Relaxed structures: Sr4RuGaO8

The amount of Na in Sr4RuGaO8 was varied, by putting it in place of one Sr atom (site 2 of 2) in cells of 28 and 14 atoms. In each cell the atoms and the lattice relaxed.

Sr4RuGaO8 (Cmmm), spin-polarized, not the ground state, relaxed in BEEF-vdW (VASP):
{"group": "Cmmm", "cell": {"a": 5.618, "b": 12.619, "c": 5.619}, "sites": [["Ga", "2a", 0, 0, 0], ["O", "4i", 0, 0.1576, 0], ["O", "4j", 0, 0.3397, 0.5], ["O", "8o", 0.246, 0.5, 0.2546], ["Ru", "2c", 0, 0.5, 0.5], ["Sr", "4i", 0, 0.3545, 0], ["Sr", "4j", 0, 0.1429, 0.5]]}

Sr4RuGaO8 (Cmmm), spin-polarized, not the ground state, relaxed in HSE06 (our DFT code):
{"group": "Cmmm", "cell": {"a": 5.524, "b": 12.427, "c": 5.524}, "sites": [["Ga", "2a", 0, 0, 0], ["O", "4i", 0, 0.1573, 0], ["O", "4j", 0, 0.3413, 0.5], ["O", "8o", 0.2453, 0.5, 0.2556], ["Ru", "2c", 0, 0.5, 0.5], ["Sr", "4i", 0, 0.354, 0], ["Sr", "4j", 0, 0.1432, 0.5]]}

Sr4RuGaO8 (Cmmm), spin-polarized, not the ground state, relaxed in HISS (our DFT code):
{"group": "Cmmm", "cell": {"a": 5.49, "b": 12.404, "c": 5.49}, "sites": [["Ga", "2a", 0, 0, 0], ["O", "4i", 0, 0.1569, 0], ["O", "4j", 0, 0.342, 0.5], ["O", "8o", 0.2451, 0.5, 0.2558], ["Ru", "2c", 0, 0.5, 0.5], ["Sr", "4i", 0, 0.3538, 0], ["Sr", "4j", 0, 0.1435, 0.5]]}

Na substituting for Sr (site 2 of 2) in Sr4RuGaO8 (Cmmm), 12.5% Na, spin-polarized, not the ground state, relaxed in r2SCAN (our DFT code):
28
Lattice="-2.7557 6.2067 0 5.5087 -0.0013 -5.5105 -5.5087 0.0013 -5.5105" pbc="T T T"
Ru -2.735 0.015 -8.266
Ru 2.736 0.008 -8.266
Na -0.017 1.784 -8.266
O -2.848 1.971 -8.266
O -0.053 4.244 -8.266
Sr -2.741 4.44 -8.266
O -1.409 0.034 -6.905
O 1.408 0.042 -6.905
O 1.346 6.158 -6.916
O -5.511 1.947 -5.623
Ga -5.508 0.025 -5.499
Ga 0 0.023 -5.522
Sr -2.752 1.822 -5.518
Sr 2.756 1.821 -5.503
O -2.754 4.267 -5.543
O 2.755 4.266 -5.477
Sr -5.511 4.366 -5.491
Sr -0.003 4.365 -5.53
O -0.002 1.945 -5.397
O -4.1 0.044 -4.116
O 4.1 0.032 -4.116
O -4.163 6.159 -4.105
O -1.347 6.154 -4.104
Sr 0.006 1.78 -2.755
O -2.652 1.973 -2.755
O 0.051 4.237 -2.755
Sr -2.774 4.406 -2.755
O -1.347 6.154 -1.407

Na substituting for Sr (site 2 of 2) in Sr4RuGaO8 (Cmmm), 12.5% Na, spin-polarized, not the ground state, relaxed in PBEsol (our DFT code):
28
Lattice="-2.7492 6.1614 0 5.4953 -0.0014 -5.4937 -5.4953 0.0014 -5.4937" pbc="T T T"
Ru -2.732 0.014 -8.241
Ru 2.733 0.006 -8.241
Na -0.018 1.791 -8.241
O -2.852 1.965 -8.241
O -0.059 4.204 -8.241
Sr -2.736 4.411 -8.241
O -1.41 0.037 -6.883
O 1.409 0.046 -6.883
O 1.344 6.104 -6.896
O -5.497 1.946 -5.615
Ga -5.495 0.025 -5.482
Ga 0 0.024 -5.505
Sr -2.746 1.807 -5.502
Sr 2.749 1.805 -5.486
O -2.747 4.222 -5.532
O 2.748 4.22 -5.455
Sr -5.498 4.337 -5.476
Sr -0.003 4.336 -5.512
O -0.001 1.945 -5.373
O -4.086 0.047 -4.105
O 4.086 0.035 -4.105
O -4.152 6.105 -4.091
O -1.345 6.1 -4.09
Sr 0.006 1.767 -2.747
O -2.633 1.966 -2.747
O 0.056 4.198 -2.747
Sr -2.766 4.374 -2.747
O -1.345 6.1 -1.404

Na substituting for Sr (site 2 of 2) in Sr4RuGaO8 (Cmmm), 12.5% Na, spin-polarized, not the ground state, relaxed in BEEF-vdW (VASP):
28
Lattice="-2.8069 6.2719 0 5.6091 -0.0021 -5.6059 -5.6091 0.0021 -5.6059" pbc="T T T"
Ga 0.001 0.024 -11.193
Ru -2.788 0.017 -8.409
Ru 2.789 0.006 -8.409
Na -0.022 1.804 -8.409
O -2.913 1.998 -8.409
O -0.063 4.276 -8.409
Sr -2.795 4.498 -8.409
O -1.442 0.045 -7.027
O 1.442 0.049 -7.028
O 1.366 6.212 -7.039
O -5.609 1.969 -5.727
O -2.806 4.31 -5.651
Ga 0.001 0.024 -5.625
Sr -2.804 1.835 -5.614
Sr 2.805 1.833 -5.598
O 2.803 4.308 -5.561
Sr -5.612 4.419 -5.586
Sr -0.003 4.417 -5.626
O 0 1.967 -5.485
O 4.167 0.043 -4.185
O -4.167 0.051 -4.184
O -4.244 6.214 -4.173
O -1.369 6.207 -4.171
Sr 0.006 1.793 -2.803
O -2.688 2.001 -2.803
O 0.063 4.275 -2.803
Sr -2.826 4.46 -2.803
O -1.369 6.207 -1.434

Na substituting for Sr (site 2 of 2) in Sr4RuGaO8 (Cmmm), 12.5% Na, spin-polarized, not the ground state, relaxed in r2SCAN+D3(BJ)-ATM (our DFT code):
28
Lattice="-2.7482 6.1964 0 5.4928 -0.0016 -5.4953 -5.4928 0.0016 -5.4953" pbc="T T T"
O -1.402 0.035 -9.6
Ru -2.727 0.015 -8.243
Ru 2.727 0.007 -8.243
Na -0.017 1.785 -8.243
O -2.838 1.97 -8.243
O -0.05 4.232 -8.243
Sr -2.733 4.429 -8.243
O -1.402 0.035 -6.886
O 1.402 0.04 -6.886
O 1.342 6.15 -6.896
O -5.491 1.947 -5.605
Ga -5.493 0.025 -5.485
Ga 0 0.024 -5.506
Sr -2.746 1.822 -5.502
Sr 2.746 1.82 -5.489
O -2.748 4.257 -5.527
O 2.745 4.255 -5.463
Sr -5.495 4.356 -5.475
Sr -0.002 4.355 -5.516
O 0.001 1.945 -5.385
O -4.091 0.041 -4.105
O -1.344 6.143 -4.093
O -4.151 6.152 -4.095
Sr 0.006 1.779 -2.748
O -2.649 1.972 -2.748
O 0.051 4.227 -2.748
Sr -2.769 4.395 -2.748
O -1.344 6.143 -1.402

Na substituting for Sr (site 2 of 2) in Sr4RuGaO8 (Cmmm), 12.5% Na, spin-polarized, not the ground state, relaxed in HSE06 (our DFT code):
28
Lattice="-2.7693 6.1572 0 5.5289 -0.0043 -5.5379 -5.5289 0.0043 -5.5379" pbc="T T T"
Ga 0.001 0.025 -11.062
Ru -2.746 0.017 -8.307
Ru 2.748 0.003 -8.307
Na -0.109 1.745 -8.307
O -2.844 1.967 -8.307
O -0.073 4.266 -8.307
Sr -2.794 4.428 -8.307
O 1.321 6.094 -6.963
O -1.411 0.026 -6.94
O 1.453 0.048 -6.945
O -5.542 1.937 -5.661
Ga 0.001 0.025 -5.552
Sr -2.753 1.797 -5.589
O -2.755 4.234 -5.57
Sr -5.533 4.348 -5.56
Sr 2.776 1.793 -5.487
O 2.773 4.229 -5.506
Sr -0.004 4.343 -5.516
O -0.013 1.932 -5.415
O 4.118 0.022 -4.135
O -4.076 0.053 -4.131
O -4.208 6.098 -4.112
O -1.356 6.108 -4.12
Sr 0.042 1.752 -2.769
O -2.659 1.9 -2.769
O 0.035 4.194 -2.769
Sr -2.736 4.39 -2.769
O -1.356 6.108 -1.418

Na substituting for Sr (site 2 of 2) in Sr4RuGaO8 (Cmmm), 25% Na, spin-polarized, not the ground state, relaxed in r2SCAN (our DFT code):
14
Lattice="-5.4943 0 0 0 0 -5.5015 -2.7472 -6.1682 0" pbc="T T T"
O -4.082 -0.011 -4.106
O -1.412 -0.011 -4.106
Ru -5.494 -6.143 -2.751
Na -2.747 -4.391 -2.751
O -5.494 -4.229 -2.751
O -2.747 -1.934 -2.751
Sr -5.494 -1.758 -2.751
O -4.082 -0.011 -1.395
O -1.412 -0.011 -1.395
Ga -2.747 -6.138 0
Sr -5.494 -4.365 0
O -2.747 -4.243 0
O -5.494 -1.926 0
Sr -2.747 -1.84 0

Na substituting for Sr (site 2 of 2) in Sr4RuGaO8 (Cmmm), 25% Na, spin-polarized, not the ground state, relaxed in PBEsol (our DFT code):
14
Lattice="-5.4829 0 0 0 0 -5.4828 -2.7415 -6.1292 0" pbc="T T T"
O -4.071 -0.017 -4.092
O -1.412 -0.017 -4.092
Ru -5.483 -6.109 -2.741
Na -2.741 -4.337 -2.741
O -5.483 -4.195 -2.741
O -2.741 -1.93 -2.741
Sr -5.483 -1.746 -2.741
O -4.071 -0.017 -1.391
O -1.412 -0.017 -1.391
Ga -2.741 -6.095 0
Sr -5.483 -4.337 0
O -2.741 -4.201 0
O -5.483 -1.926 0
Sr -2.741 -1.83 0

Na substituting for Sr (site 2 of 2) in Sr4RuGaO8 (Cmmm), 25% Na, spin-polarized, not the ground state, relaxed in BEEF-vdW (VASP):
14
Lattice="-5.5962 0 0 0 0 -5.5946 -2.7981 -6.2349 0" pbc="T T T"
O -4.152 -0.013 -4.173
O -1.444 -0.013 -4.173
Ru -5.596 -6.211 -2.797
Na -2.798 -4.439 -2.797
O -5.596 -4.269 -2.797
O -2.798 -1.963 -2.797
Sr -5.596 -1.766 -2.797
O -4.152 -0.013 -1.422
O -1.444 -0.013 -1.422
Ga -2.798 -6.202 0
Sr -5.596 -4.417 0
O -2.798 -4.286 0
O -5.596 -1.947 0
Sr -2.798 -1.856 0

Na substituting for Sr (site 2 of 2) in Sr4RuGaO8 (Cmmm), 25% Na, spin-polarized, not the ground state, relaxed in r2SCAN+D3(BJ)-ATM (our DFT code):
14
Lattice="-5.4792 0 0 0 0 -5.4876 -2.7396 -6.1539 0" pbc="T T T"
O -4.073 -0.01 -4.096
O -1.406 -0.01 -4.096
Ru -5.479 -6.129 -2.744
Na -2.74 -4.379 -2.744
O -5.479 -4.216 -2.744
O -2.74 -1.934 -2.744
Sr -5.479 -1.756 -2.744
O -4.073 -0.01 -1.391
O -1.406 -0.01 -1.391
Ga -2.74 -6.124 0
Sr -5.479 -4.353 0
O -2.74 -4.229 0
O -5.479 -1.925 0
Sr -2.74 -1.836 0

Na substituting for Sr (site 2 of 2) in Sr4RuGaO8 (Cmmm), 25% Na, spin-polarized, not the ground state, relaxed in HISS (our DFT code):
14
Lattice="-5.4357 0 0 0 0 -5.4601 -2.7178 -6.2478 0" pbc="T T T"
O -6.783 -6.211 -4.098
O -4.089 -6.211 -4.098
Ru -5.436 -6.194 -2.73
Na -2.718 -4.562 -2.73
O -5.436 -4.284 -2.73
O -2.718 -1.907 -2.73
Sr -5.436 -1.814 -2.73
O -6.783 -6.211 -1.363
O -4.089 -6.211 -1.363
Sr -5.436 -4.451 0
O -2.718 -4.271 0
O -5.436 -2.031 0
Sr -2.718 -1.737 0
Ga -5.436 -0.136 0
